Relaxed surfaces of WSi2 (I4/mmm)

Miller indices refer to the conventional cell with roughly a = 3.2 Å, c = 7.8 Å. A slab's termination, or an adsorbate's site, needn't be the most stable one. Unless it was free, the lattice is the bulk crystal's, which may come from another functional.

A (110) slab with CO added as an adsorbate (COSi24W12), relaxed in RPBE with the first 18 atoms held:
38
Lattice="-6.8288 3.966 0 -0.0406 -7.932 0 0 0 21.6195" pbc="T T F"
Si -4.622 -2.619 6.063
Si -0.056 -2.619 6.063
Si -6.814 -1.347 6.063
Si -2.247 -1.347 6.063
Si -2.319 1.347 6.063
Si -4.51 2.619 6.063
W -2.303 -3.966 6.251
W -4.566 0 6.251
W 0 0 6.251
Si -1.166 -4.627 8.4
Si -3.441 -3.305 8.4
W -5.718 -1.983 8.433
W -1.152 -1.983 8.433
Si -3.429 -0.661 8.4
Si -5.704 0.661 8.4
Si -1.138 0.661 8.4
W -3.414 1.983 8.433
Si -5.691 3.305 8.4
Si -2.318 -6.605 10.725
Si -4.589 -5.286 10.724
Si -0.027 -5.293 10.724
W -2.294 -3.948 10.705
Si -4.585 -2.646 10.725
Si -2.304 -1.314 10.717
W -4.567 0 10.673
W -0.011 -0.017 10.704
Si -6.83 1.314 10.718
W -3.451 -5.939 12.873
W -5.724 -1.992 12.873
W -1.154 -1.982 12.949
Si -3.485 -0.628 13.049
Si -1.137 -7.27 13.062
Si -5.753 -4.59 13.061
Si -1.209 -4.627 13.061
Si -3.422 -3.343 13.062
Si -5.649 0.628 13.051
C -1.16 -1.989 14.976
O -1.165 -1.994 16.143
